Relaxed structures: R-3m RbLuSe2(11-20) on P63/mmc Mg3BN3(10-10)

2 cells of RbLuSe2(11-20) on 2 of Mg3BN3(10-10), with [1-100] along [1-210]; the film is strained by +4.1% and −3.7% in the plane and −0.9% along its normal. The learned potential PET-MAD placed the film on the substrate, for up to three pairs of terminations. DFT then relaxed up to 6 Å on each side of the interface, with the rest of the substrate held and the rest of the film rigid, and the same atoms of each slab alone.

The interface (24 B, 18 Lu, 72 Mg, 72 N, 18 Rb and 36 Se atoms), relaxed in r2SCAN+rVV10:
240
Lattice="-7.0422 0 0 -3.5211 -15.99 0 0 0 50.4" pbc="T T F"
Mg -7.046 -13.956 7.254
Mg -3.525 -13.956 7.254
N -7.046 -11.991 7.257
N -3.525 -11.991 7.257
Mg -7.043 -10.025 7.263
Mg -3.522 -10.025 7.263
N -8.805 -14.749 8.047
N -5.284 -14.749 8.047
N -8.802 -9.223 8.047
N -5.281 -9.223 8.047
B -5.282 -7.861 8.114
B -1.761 -7.861 8.114
B -5.282 -0.121 8.118
B -1.761 -0.121 8.118
Mg -8.805 -11.997 8.184
Mg -5.284 -11.997 8.184
N -5.282 -6.549 8.262
N -1.761 -6.549 8.262
Mg -5.282 -4.013 8.328
Mg -1.761 -4.013 8.328
N -5.281 -1.433 8.265
N -1.76 -1.433 8.265
Mg -7.042 -6.063 9.197
Mg -3.521 -6.063 9.197
N -7.043 -3.999 9.174
N -3.522 -3.999 9.174
Mg -7.042 -1.937 9.188
Mg -3.521 -1.937 9.188
Mg -8.804 -14.047 10.156
Mg -5.283 -14.047 10.156
N -8.804 -11.992 10.206
N -5.283 -11.992 10.206
Mg -8.802 -9.938 10.155
Mg -5.281 -9.938 10.155
N -7.042 -14.661 11.188
N -3.52 -14.661 11.188
Mg -7.042 -11.993 11.213
Mg -3.521 -11.993 11.213
N -7.041 -9.326 11.188
N -3.52 -9.326 11.188
B -7.043 -7.986 11.218
B -3.522 -7.986 11.218
N -7.042 -6.65 11.248
N -3.521 -6.65 11.248
Mg -7.042 -3.995 11.229
Mg -3.52 -3.995 11.229
N -7.042 -1.349 11.244
N -3.521 -1.349 11.244
B -7.044 -0.012 11.216
B -3.523 -0.012 11.216
Mg -5.282 -6.031 12.227
Mg -1.761 -6.031 12.227
N -5.282 -3.997 12.227
N -1.76 -3.997 12.227
Mg -5.282 -1.964 12.227
Mg -1.761 -1.964 12.227
Mg -7.042 -14.026 13.243
Mg -3.521 -14.026 13.243
N -7.042 -11.992 13.243
N -3.521 -11.992 13.243
Mg -7.042 -9.959 13.243
Mg -3.521 -9.959 13.243
N -8.803 -14.65 14.26
N -5.282 -14.65 14.26
Mg -8.803 -11.992 14.26
Mg -5.282 -11.992 14.26
N -8.803 -9.334 14.26
N -5.282 -9.334 14.26
B -5.282 -7.995 14.26
B -1.76 -7.995 14.26
N -5.282 -6.655 14.26
N -1.76 -6.655 14.26
Mg -5.282 -3.997 14.26
Mg -1.76 -3.997 14.26
N -5.282 -1.339 14.26
N -1.76 -1.339 14.26
B -5.282 0 14.26
B -1.761 0 14.26
Mg -7.042 -6.031 15.276
Mg -3.521 -6.031 15.276
N -7.042 -3.997 15.276
N -3.521 -3.997 15.276
Mg -7.042 -1.964 15.276
Mg -3.521 -1.964 15.276
Mg -8.803 -14.026 16.293
Mg -5.282 -14.026 16.293
N -8.803 -11.992 16.293
N -5.282 -11.992 16.293
Mg -8.803 -9.959 16.293
Mg -5.282 -9.959 16.293
N -7.042 -14.65 17.309
N -3.521 -14.65 17.309
Mg -7.042 -11.992 17.309
Mg -3.521 -11.992 17.309
N -7.042 -9.334 17.309
N -3.521 -9.334 17.309
B -7.042 -7.995 17.309
B -3.521 -7.995 17.309
N -7.042 -6.655 17.309
N -3.521 -6.655 17.309
Mg -7.042 -3.997 17.309
Mg -3.521 -3.997 17.309
N -7.042 -1.339 17.309
N -3.521 -1.339 17.309
B -3.521 0 17.309
B 0 0 17.309
Mg -5.282 -6.031 18.326
Mg -1.761 -6.031 18.326
N -5.282 -3.997 18.326
N -1.76 -3.997 18.326
Mg -5.282 -1.964 18.326
Mg -1.761 -1.964 18.326
Mg -7.03 -14.024 19.331
Mg -7.041 -9.96 19.321
Mg -3.516 -9.966 19.307
Mg -3.523 -14.03 19.363
N -7.032 -11.991 19.367
N -3.519 -11.995 19.373
N -8.808 -9.332 20.25
N -8.776 -14.662 20.322
N -5.296 -14.638 20.337
N -5.271 -9.394 20.3
B -5.268 -8.059 20.327
B -1.774 -8 20.305
B -5.286 -15.974 20.358
Mg -8.793 -11.974 20.385
Mg -5.278 -11.925 20.418
N -5.28 -6.716 20.352
N -1.767 -6.658 20.359
Mg -5.285 -3.953 20.36
Mg -1.761 -4.023 20.359
N -5.302 -1.356 20.385
N -1.757 -1.329 20.364
B -5.28 -0.009 20.359
Mg -7.031 -6.128 21.349
Mg -3.54 -6.007 21.334
Mg -3.505 -1.975 21.347
N -7.04 -4.045 21.377
N -3.524 -3.986 21.401
Mg -7.082 -1.96 21.423
Mg -8.889 -9.859 22.293
Mg -8.658 -14.024 22.369
Mg -5.394 -14.009 22.387
Mg -5.19 -9.854 22.394
N -8.767 -11.929 22.479
N -5.277 -11.928 22.556
N -3.509 -14.502 23.141
N -3.505 -8.975 23.074
N -7.07 -9.277 23.154
B -3.531 -7.671 23.247
B -3.531 -15.808 23.327
N -7.025 -14.843 23.25
Mg -7.064 -4.351 23.343
B -3.503 -0.164 23.297
Mg -3.472 -12.379 23.391
B -7.048 -7.979 23.438
N -3.532 -6.335 23.414
N -3.525 -1.512 23.417
N -7.076 -1.175 23.43
Mg -7.049 -11.516 23.491
Mg -3.47 -4.099 23.483
N -7.04 -6.631 23.654
Mg -5.363 -2.068 24.073
Mg -1.744 -2.008 24.388
N -5.49 -3.958 24.623
N -1.562 -4.026 24.587
Mg -5.185 -5.99 24.688
Mg -1.892 -5.993 24.731
Rb -2.696 -9.358 25.73
Rb -7.477 -15.4 26.166
Se -9.737 -13.062 26.16
Se -6.907 -10.744 26.249
Lu -7.052 -3.724 26.23
Se -3.642 -6.35 26.746
Se -1.929 -1.815 26.915
Lu -4.868 -12.056 27.122
Rb -5.884 -8.056 28.321
Se -7.694 -5.404 28.3
Se -5.368 -2.486 28.283
Rb -3.647 -15.796 28.449
Lu -3.09 -4.01 28.373
Lu -8.359 -11.959 28.486
Se -6.149 -13.66 28.734
Se -3.604 -10.395 28.737
Rb -2.115 -7.787 30.215
Lu -6.565 -3.949 30.427
Rb -3.992 -0.182 30.426
Se -9.54 -13.501 30.512
Se -7.151 -10.443 30.493
Se -4.288 -5.484 30.504
Se -1.842 -2.506 30.53
Lu -4.833 -11.979 30.706
Rb -3.941 -15.98 32.557
Se -6.043 -13.523 32.558
Lu -8.343 -11.985 32.556
Se -3.6 -10.443 32.555
Rb -5.701 -7.985 32.557
Se -7.804 -5.528 32.558
Lu -3.062 -3.99 32.556
Se -5.361 -2.448 32.555
Rb -7.462 -15.98 34.594
Se -9.564 -13.523 34.595
Lu -4.822 -11.985 34.594
Se -7.121 -10.443 34.592
Rb -2.18 -7.985 34.594
Se -4.282 -5.528 34.595
Lu -6.583 -3.99 34.594
Se -1.84 -2.448 34.592
Rb -3.941 -15.98 36.632
Se -6.043 -13.523 36.632
Lu -8.343 -11.985 36.631
Se -3.6 -10.443 36.63
Rb -5.701 -7.985 36.632
Se -7.804 -5.528 36.632
Lu -3.062 -3.99 36.631
Se -5.361 -2.448 36.63
Rb -7.459 -15.983 38.649
Lu -4.821 -11.985 38.583
Rb -2.177 -7.988 38.649
Lu -6.582 -3.99 38.583
Se -9.566 -13.517 38.693
Se -7.119 -10.455 38.691
Se -4.284 -5.522 38.693
Se -1.838 -2.46 38.691
Se -6.109 -13.623 40.632
Se -3.532 -10.351 40.631
Se -7.87 -5.628 40.632
Se -5.292 -2.356 40.631
Rb -3.938 -15.984 40.918
Lu -8.343 -11.985 40.875
Rb -5.698 -7.989 40.918
Lu -3.061 -3.99 40.875
Lu -4.822 -11.986 42.289
Lu -6.582 -3.991 42.289
Se -9.727 -13.439 42.864
Se -6.954 -10.527 42.858
Se -4.446 -5.444 42.864
Se -1.672 -2.532 42.858
Rb -7.46 -15.984 43.159
Rb -2.178 -7.989 43.159

The strained slab of R-3m RbLuSe2(11-20) alone (18 Lu, 18 Rb and 36 Se atoms), relaxed in r2SCAN+rVV10:
72
Lattice="-7.0422 0 0 -3.5211 -15.99 0 0 0 30.24" pbc="T T F"
Rb -7.468 -15.987 6.539
Rb -2.186 -7.992 6.542
Se -9.723 -13.433 6.874
Se -6.965 -10.54 6.875
Se -4.441 -5.436 6.872
Se -1.684 -2.543 6.877
Lu -4.824 -11.988 7.43
Lu -6.584 -3.992 7.43
Rb -3.941 -15.983 8.819
Rb -5.701 -7.987 8.814
Lu -8.345 -11.987 8.852
Lu -3.063 -3.991 8.852
Se -6.108 -13.609 9.09
Se -3.541 -10.367 9.09
Se -7.868 -5.614 9.089
Se -5.301 -2.372 9.091
Se -9.564 -13.503 11.022
Se -7.129 -10.472 11.022
Se -4.282 -5.508 11.022
Se -1.847 -2.477 11.023
Rb -7.465 -15.985 11.075
Lu -4.825 -11.987 11.138
Rb -2.183 -7.989 11.076
Lu -6.586 -3.992 11.138
Rb -3.945 -15.983 13.08
Se -6.048 -13.526 13.081
Lu -8.348 -11.988 13.079
Se -3.605 -10.446 13.078
Rb -5.706 -7.988 13.08
Se -7.808 -5.531 13.081
Lu -3.066 -3.993 13.079
Se -5.366 -2.451 13.078
Rb -7.466 -15.983 15.117
Se -9.569 -13.526 15.118
Lu -4.827 -11.988 15.117
Se -7.126 -10.446 15.116
Rb -2.185 -7.988 15.117
Se -4.287 -5.531 15.118
Lu -6.587 -3.993 15.117
Se -1.845 -2.451 15.116
Rb -3.945 -15.983 17.155
Se -6.048 -13.526 17.155
Lu -8.348 -11.988 17.154
Se -3.605 -10.446 17.153
Rb -5.706 -7.988 17.155
Se -7.808 -5.531 17.155
Lu -3.066 -3.993 17.154
Se -5.366 -2.451 17.153
Lu -4.826 -11.988 19.106
Lu -6.587 -3.993 19.106
Rb -7.463 -15.986 19.172
Se -9.57 -13.519 19.216
Se -7.124 -10.458 19.214
Rb -2.182 -7.991 19.172
Se -4.288 -5.524 19.216
Se -1.843 -2.463 19.214
Se -6.114 -13.625 21.154
Se -3.537 -10.354 21.154
Se -7.875 -5.63 21.154
Se -5.297 -2.359 21.154
Rb -3.942 -15.987 21.441
Lu -8.348 -11.988 21.398
Rb -5.703 -7.992 21.441
Lu -3.066 -3.993 21.398
Lu -4.827 -11.989 22.812
Lu -6.587 -3.994 22.812
Se -9.732 -13.442 23.387
Se -6.959 -10.53 23.381
Se -4.451 -5.447 23.387
Se -1.677 -2.535 23.381
Rb -7.464 -15.987 23.682
Rb -2.183 -7.992 23.682
